Relaxed structures: Fm-3m PrH2(111) on Fm-3m LaH2(111)

7 cells of PrH2(111) on 7 of LaH2(111), with [3-2-1] along [2-31]; the film is strained by +2.0% and +2.0% in the plane and −0.6% along its normal. The learned potential PET-MAD placed the film on the substrate, for up to three pairs of terminations. DFT then relaxed up to 6 Å on each side of the interface, with the rest of the substrate held and the rest of the film rigid, and the same atoms of each slab alone.

The interface (112 H, 28 La and 28 Pr atoms), relaxed in r2SCAN+rVV10:
168
Lattice="-1.9978 10.3811 0 -7.9914 -6.9207 0 0 0 38.4" pbc="T T F"
H -7.995 -4.614 7.013
H -5.997 -1.154 7.013
H -2.001 -1.154 7.013
H -7.995 2.306 7.013
H -3.999 2.307 7.013
H -5.997 5.767 7.013
H -2.001 5.767 7.013
La -5.995 -3.463 7.907
La -7.993 -0.002 7.907
La -3.997 -0.002 7.907
La -5.995 3.458 7.907
La -1.999 3.458 7.907
La -3.997 6.918 7.907
La -1.999 10.379 7.907
H -8.001 -2.311 8.626
H -4.005 -2.311 8.626
H -6.003 1.149 8.626
H -2.007 1.149 8.626
H -8.001 4.609 8.626
H -4.005 4.609 8.626
H -2.007 8.07 8.626
H -5.994 -3.458 10.247
H -7.992 0.002 10.247
H -3.996 0.002 10.247
H -0.001 0.002 10.247
H -5.994 3.462 10.247
H -1.998 3.462 10.247
H -3.996 6.923 10.247
La -7.989 -2.307 11.097
La -3.994 -2.308 11.097
La -5.991 1.153 11.097
La -1.996 1.153 11.097
La -7.989 4.613 11.097
La -3.994 4.613 11.097
La -1.996 8.074 11.097
H -7.991 -4.614 11.915
H -5.994 -1.153 11.915
H -1.998 -1.153 11.915
H -7.991 2.307 11.915
H -3.996 2.307 11.915
H -5.994 5.767 11.915
H -1.998 5.767 11.915
H -7.991 -2.307 13.546
H -3.996 -2.307 13.546
H -5.994 1.153 13.546
H -1.998 1.154 13.546
H -7.991 4.614 13.546
H -3.996 4.614 13.546
H -1.998 8.074 13.546
La -7.985 2.305 14.334
La -7.99 -4.626 14.367
La -5.983 -1.152 14.378
La -1.995 -1.162 14.381
La -3.998 2.312 14.364
La -5.995 5.767 14.38
La -1.983 5.77 14.368
H -1.995 3.461 15.142
H -6.001 -3.446 15.203
H -7.979 0.014 15.171
H -3.975 -0.002 15.204
H -9.979 3.443 15.165
H -6.007 3.458 15.164
H -4.004 6.906 15.205
H -7.979 -4.636 16.816
H -1.969 -1.292 16.827
H -5.874 -1.078 16.83
H -7.976 2.306 16.753
H -3.997 2.307 16.814
H -6.111 5.817 16.83
H -1.975 5.779 16.819
La -1.988 3.457 17.517
La -6.117 -3.372 17.592
La -7.869 0.085 17.61
La -3.837 0.059 17.586
La -9.957 3.322 17.606
La -6.095 3.508 17.605
La -4.009 6.763 17.591
H -8.15 -2.128 18.424
H -1.73 1.212 18.427
H -4.048 4.382 18.428
H -5.819 1.148 18.487
H -8.038 4.742 18.495
H -2.085 7.944 18.498
H -3.99 -2.319 19.104
H -7.518 -3.846 19.948
H -7.304 0.127 20.045
H -3.496 1.588 19.956
H -6.378 3.966 20.041
H -2.806 5.739 19.952
H -2.161 9.764 20.044
Pr -5.263 -4.176 20.827
Pr -8.486 -1.755 20.817
Pr -4.911 -0.208 20.833
Pr -1.199 1.354 20.811
Pr -4.158 3.873 20.814
Pr -3.637 7.88 20.825
Pr -7.935 2.316 20.905
H -6.28 -2.066 21.546
H -2.57 -0.392 21.545
H -4.968 5.943 21.544
H -9.402 0.51 21.554
H -5.645 1.944 21.554
H -1.95 3.464 21.576
H -8.763 4.49 21.555
H -3.943 -2.302 21.714
H -5.339 -4.125 23.172
H -8.512 -1.649 23.208
H -4.814 -0.17 23.172
H -1.08 1.342 23.204
H -7.933 2.313 23.237
H -4.206 3.791 23.208
H -3.648 7.774 23.173
Pr -6.252 -1.971 23.981
Pr -2.478 -0.452 23.983
Pr -9.36 0.495 23.973
Pr -5.638 1.982 23.97
Pr -1.935 3.463 23.992
Pr -8.784 4.463 23.973
Pr -5.051 5.904 23.981
H -3.934 -2.302 24.737
H -7.635 -3.786 24.761
H -7.076 0.161 24.759
H -3.365 1.646 24.763
H -6.491 4.125 24.759
H -2.795 5.611 24.762
H -2.224 9.569 24.759
H -6.223 -1.965 26.326
H -2.512 -0.482 26.326
H -9.362 0.506 26.326
H -5.652 1.989 26.326
H -1.942 3.473 26.326
H -8.791 4.461 26.326
H -5.081 5.944 26.326
Pr -7.651 -3.777 27.155
Pr -3.94 -2.294 27.155
Pr -7.08 0.178 27.155
Pr -3.369 1.661 27.155
Pr -6.509 4.132 27.155
Pr -2.799 5.615 27.155
Pr -2.228 9.57 27.155
H -5.368 -4.105 27.996
H -8.507 -1.634 27.996
H -4.797 -0.151 27.996
H -1.087 1.333 27.996
H -7.936 2.321 27.996
H -4.226 3.804 27.996
H -3.655 7.759 27.996
H -7.655 -3.783 29.62
H -3.944 -2.3 29.62
H -7.084 0.172 29.62
H -3.373 1.655 29.62
H -6.513 4.127 29.62
H -2.803 5.61 29.62
H -2.232 9.564 29.62
Pr -5.366 -4.11 30.341
Pr -8.505 -1.638 30.341
Pr -4.795 -0.155 30.341
Pr -1.085 1.328 30.341
Pr -7.934 2.317 30.341
Pr -4.224 3.8 30.341
Pr -3.653 7.754 30.341
H -6.224 -1.968 31.231
H -2.514 -0.485 31.231
H -9.364 0.504 31.231
H -5.654 1.987 31.231
H -1.943 3.47 31.231
H -8.793 4.459 31.231
H -5.083 5.942 31.231

The strained slab of Fm-3m PrH2(111) alone (56 H and 28 Pr atoms), relaxed in r2SCAN+rVV10:
84
Lattice="-1.9978 10.3811 0 -7.9914 -6.9207 0 0 0 25.6" pbc="T T F"
H -7.631 -3.789 7.241
H -3.921 -2.305 7.241
H -7.061 0.166 7.241
H -3.35 1.649 7.241
H -6.49 4.121 7.241
H -2.78 5.604 7.241
H -2.209 9.559 7.241
Pr -5.346 -4.119 8.159
Pr -8.485 -1.648 8.159
Pr -4.775 -0.165 8.159
Pr -1.065 1.318 8.159
Pr -7.915 2.307 8.159
Pr -4.204 3.79 8.159
Pr -3.634 7.745 8.159
H -6.204 -1.977 8.797
H -2.494 -0.494 8.798
H -9.343 0.495 8.797
H -5.633 1.978 8.797
H -1.923 3.461 8.797
H -8.773 4.45 8.797
H -5.062 5.933 8.797
H -5.351 -4.12 10.454
H -8.491 -1.649 10.454
H -4.78 -0.166 10.454
H -1.07 1.317 10.454
H -7.92 2.306 10.454
H -4.21 3.789 10.454
H -3.639 7.744 10.454
Pr -6.207 -1.981 11.228
Pr -2.497 -0.498 11.228
Pr -9.346 0.491 11.228
Pr -5.636 1.974 11.228
Pr -1.926 3.457 11.228
Pr -8.776 4.446 11.228
Pr -5.065 5.929 11.228
H -7.633 -3.796 12.038
H -3.923 -2.313 12.038
H -7.062 0.159 12.038
H -3.352 1.642 12.038
H -6.492 4.113 12.038
H -2.781 5.596 12.038
H -2.211 9.551 12.038
H -6.205 -1.973 13.604
H -2.494 -0.49 13.604
H -9.344 0.498 13.604
H -5.634 1.981 13.604
H -1.924 3.464 13.604
H -8.773 4.453 13.604
H -5.063 5.936 13.604
Pr -7.633 -3.785 14.433
Pr -3.922 -2.302 14.433
Pr -7.062 0.17 14.433
Pr -3.352 1.653 14.433
Pr -6.491 4.124 14.433
Pr -2.781 5.607 14.433
Pr -2.21 9.562 14.433
H -5.35 -4.113 15.274
H -8.489 -1.642 15.274
H -4.779 -0.159 15.274
H -1.069 1.324 15.274
H -7.918 2.313 15.274
H -4.208 3.796 15.274
H -3.637 7.751 15.274
H -7.637 -3.791 16.898
H -3.926 -2.308 16.898
H -7.066 0.164 16.898
H -3.356 1.647 16.898
H -6.495 4.119 16.898
H -2.785 5.601 16.898
H -2.214 9.556 16.898
Pr -5.348 -4.118 17.62
Pr -8.487 -1.646 17.62
Pr -4.777 -0.163 17.62
Pr -1.067 1.32 17.62
Pr -7.917 2.308 17.62
Pr -4.206 3.791 17.62
Pr -3.635 7.746 17.62
H -6.206 -1.976 18.51
H -2.496 -0.493 18.51
H -9.346 0.496 18.51
H -5.636 1.979 18.51
H -1.925 3.462 18.51
H -8.775 4.451 18.51
H -5.065 5.934 18.51
